Relaxed structures: P212121 ZnO2H2(010) on P63/mmc AgCoO2(0001)

1 cell of ZnO2H2(010) on 6 of AgCoO2(0001), with [100] along [1-100]; the film is strained by +3.7% and +1.4% in the plane and −2.1% along its normal. The learned potential PET-MAD placed the film on the substrate, for up to three pairs of terminations. DFT then relaxed up to 6 Å on each side of the interface, with the rest of the substrate held and the rest of the film rigid, and the same atoms of each slab alone.

The interface (24 Ag, 24 Co, 32 H, 80 O and 16 Zn atoms), relaxed in r2SCAN+rVV10:
176
Lattice="0 4.9414 0 -8.5588 0 0 0 0 57.6" pbc="T T F"
Ag -7.125 0.669 6.681
Ag -4.272 0.669 6.681
Ag -1.419 0.669 6.681
O -5.706 1.622 8.364
O -2.853 1.622 8.364
O 0 1.622 8.364
O -7.132 4.153 8.406
O -4.279 4.153 8.406
O -1.426 4.153 8.406
Co -7.134 2.477 9.306
Co -4.281 2.477 9.306
Co -1.428 2.477 9.306
Co -5.707 0.002 9.361
Co -2.854 0.002 9.361
Co -0.002 0.002 9.361
O -7.134 0.843 10.284
O -4.281 0.843 10.284
O -1.428 0.843 10.284
O -5.707 3.282 10.268
O -2.854 3.282 10.268
O -0.001 3.282 10.268
Ag -7.132 0.824 12.377
Ag -4.279 0.824 12.377
Ag -1.427 0.824 12.377
Ag -5.706 3.294 12.377
Ag -2.853 3.294 12.377
Ag 0 3.294 12.377
O -7.132 0.824 14.479
O -4.279 0.824 14.479
O -1.427 0.824 14.479
O -5.706 3.294 14.479
O -2.853 3.294 14.479
O 0 3.294 14.479
Co -5.706 0 15.438
Co -2.853 0 15.438
Co 0 0 15.438
Co -7.132 2.471 15.438
Co -4.279 2.471 15.438
Co -1.427 2.471 15.438
O -5.706 1.647 16.396
O -2.853 1.647 16.396
O 0 1.647 16.396
O -7.132 4.118 16.396
O -4.279 4.118 16.396
O -1.427 4.118 16.396
Ag -5.706 1.647 18.498
Ag -2.853 1.647 18.498
Ag 0 1.647 18.498
Ag -7.132 4.118 18.498
Ag -4.279 4.118 18.498
Ag -1.427 4.118 18.498
O -5.706 1.647 20.6
O -2.853 1.647 20.6
O 0 1.647 20.6
O -7.132 4.118 20.6
O -4.279 4.118 20.6
O -1.427 4.118 20.6
Co -5.706 0 21.559
Co -2.853 0 21.559
Co 0 0 21.559
Co -7.132 2.471 21.559
Co -4.279 2.471 21.559
Co -1.427 2.471 21.559
O -7.132 0.824 22.517
O -4.279 0.824 22.517
O -1.427 0.824 22.517
O -5.706 3.294 22.517
O -2.853 3.294 22.517
O 0 3.294 22.517
Ag -7.132 0.824 24.619
Ag -4.279 0.824 24.619
Ag -1.427 0.824 24.619
Ag -5.706 3.294 24.619
Ag -2.853 3.294 24.619
Ag 0 3.294 24.619
O -7.141 0.821 26.712
O -4.269 0.821 26.721
O -1.431 0.814 26.737
O -5.7 3.288 26.708
O -2.85 3.296 26.732
O -0.006 3.291 26.723
Co -7.144 2.467 27.665
Co -4.277 2.467 27.673
Co -1.416 2.48 27.696
Co -5.699 4.929 27.657
Co -2.844 4.93 27.713
Co -0.019 4.933 27.697
O -8.537 1.646 28.637
O -5.733 1.639 28.607
O -2.864 1.664 28.633
O -7.106 4.114 28.604
O -4.3 4.105 28.62
O -1.425 4.107 28.636
Ag -7.17 0.818 30.386
Ag -5.434 3.184 30.395
Ag -2.438 2.286 30.567
H -0.589 4.326 32.125
O -8.429 0.046 32.269
O -1.601 2.862 32.415
Zn -6.758 3.971 32.407
H -4.849 0.588 32.524
H -2.242 3.196 33.076
O -5.469 0.316 33.215
Zn -0.4 1.625 33.302
H -6.518 1.747 33.432
O -7.178 2.465 33.564
O -2.879 3.828 34.684
H -2.203 4.54 34.777
Zn -4.581 4.737 34.891
O -1.233 1.069 34.978
H -6.485 3.149 35.01
H -0.615 0.718 35.658
O -5.889 3.52 35.702
Zn -2.496 2.292 35.844
H -4.895 2.075 35.899
O -4.221 1.364 36.01
O -8.507 0.051 37.185
Zn -6.802 4.049 37.333
H -0.622 4.282 37.298
H -4.92 0.692 37.454
O -1.632 2.839 37.497
O -5.517 0.349 38.164
H -2.234 3.2 38.197
Zn -0.337 1.61 38.335
H -6.489 1.775 38.376
O -7.16 2.498 38.49
O -2.894 3.837 39.649
H -2.223 4.545 39.764
Zn -4.612 4.77 39.805
H -6.494 3.183 39.927
O -1.222 1.048 39.973
O -5.902 3.53 40.639
H -0.62 0.683 40.672
H -4.918 2.11 40.836
Zn -2.517 2.28 40.805
O -4.248 1.387 40.952
O -8.513 0.053 42.134
H -0.622 4.282 42.247
Zn -6.802 4.049 42.282
H -4.92 0.692 42.403
O -1.632 2.839 42.447
O -5.517 0.349 43.114
H -2.234 3.2 43.147
Zn -0.337 1.61 43.285
H -6.489 1.775 43.325
O -7.16 2.498 43.439
O -2.894 3.837 44.599
H -2.223 4.545 44.714
Zn -4.612 4.77 44.754
O -1.222 1.048 44.923
H -6.494 3.183 44.876
H -0.62 0.683 45.621
O -5.902 3.53 45.588
H -4.918 2.11 45.785
Zn -2.517 2.28 45.754
O -4.248 1.387 45.901
O -8.521 0.007 47.093
H -0.62 4.226 47.197
Zn -6.76 4.057 47.253
O -1.635 2.795 47.409
H -4.875 0.665 47.486
O -5.502 0.308 48.148
H -2.203 3.247 48.071
Zn -0.3 1.586 48.187
H -6.476 1.769 48.258
O -7.168 2.469 48.312
O -2.85 3.955 49.594
H -2.14 4.582 49.821
Zn -4.758 4.73 49.932
O -1.095 1.221 49.979
H -6.431 3.074 49.964
Zn -2.704 2.219 50.333
O -5.797 3.341 50.646
H -0.415 1.236 50.661
O -4.226 1.367 50.893
H -4.946 2.109 50.865

The strained slab of P212121 ZnO2H2(010) alone (32 H, 32 O and 16 Zn atoms), relaxed in r2SCAN+rVV10:
80
Lattice="0 4.9414 0 -8.5588 0 0 0 0 32" pbc="T T F"
O -8.523 0.008 6.65
H -0.676 4.204 6.675
H -4.731 0.158 6.868
O -1.532 2.965 6.894
Zn -7.005 4.103 7.228
O -5.396 0.162 7.564
Zn -0.484 1.586 7.622
H -2.158 3.252 7.578
H -6.422 1.74 7.722
O -7.139 2.361 7.949
O -2.895 3.851 9.217
H -2.207 4.555 9.28
O -1.222 1.072 9.4
Zn -4.587 4.737 9.351
H -6.485 3.066 9.465
H -0.597 0.722 10.069
O -5.931 3.535 10.126
H -4.9 2.094 10.345
Zn -2.479 2.273 10.285
O -4.241 1.372 10.44
O -8.512 0.029 11.645
Zn -6.81 4.028 11.788
H -0.63 4.261 11.753
H -4.928 0.672 11.909
O -1.64 2.818 11.952
O -5.524 0.328 12.62
H -2.242 3.18 12.652
Zn -0.345 1.59 12.791
H -6.497 1.755 12.831
O -7.168 2.477 12.945
O -2.902 3.816 14.104
H -2.231 4.525 14.219
Zn -4.62 4.749 14.26
O -1.229 1.028 14.429
H -6.502 3.162 14.382
H -0.627 0.663 15.127
O -5.91 3.509 15.094
H -4.926 2.089 15.291
Zn -2.525 2.26 15.26
O -4.256 1.366 15.407
O -8.521 0.033 16.589
Zn -6.81 4.028 16.738
H -0.63 4.261 16.703
H -4.928 0.672 16.858
O -1.64 2.818 16.902
O -5.524 0.328 17.569
H -2.242 3.18 17.602
Zn -0.345 1.59 17.74
H -6.497 1.755 17.78
O -7.168 2.477 17.895
O -2.902 3.816 19.054
H -2.231 4.525 19.169
Zn -4.62 4.749 19.209
H -6.502 3.162 19.332
O -1.229 1.028 19.378
O -5.91 3.509 20.043
H -0.627 0.663 20.076
H -4.926 2.089 20.241
Zn -2.525 2.26 20.209
O -4.256 1.366 20.356
O -8.528 4.928 21.549
Zn -6.767 4.036 21.708
H -0.628 4.205 21.652
H -4.883 0.644 21.942
O -1.643 2.774 21.864
H -2.211 3.227 22.526
O -5.51 0.287 22.603
Zn -0.308 1.566 22.643
H -6.484 1.748 22.713
O -7.176 2.449 22.767
O -2.858 3.935 24.049
H -2.148 4.561 24.276
O -1.103 1.201 24.434
H -6.439 3.053 24.419
Zn -4.766 4.709 24.388
Zn -2.712 2.198 24.788
H -0.423 1.215 25.116
O -5.805 3.32 25.102
O -4.234 1.347 25.348
H -4.954 2.088 25.32
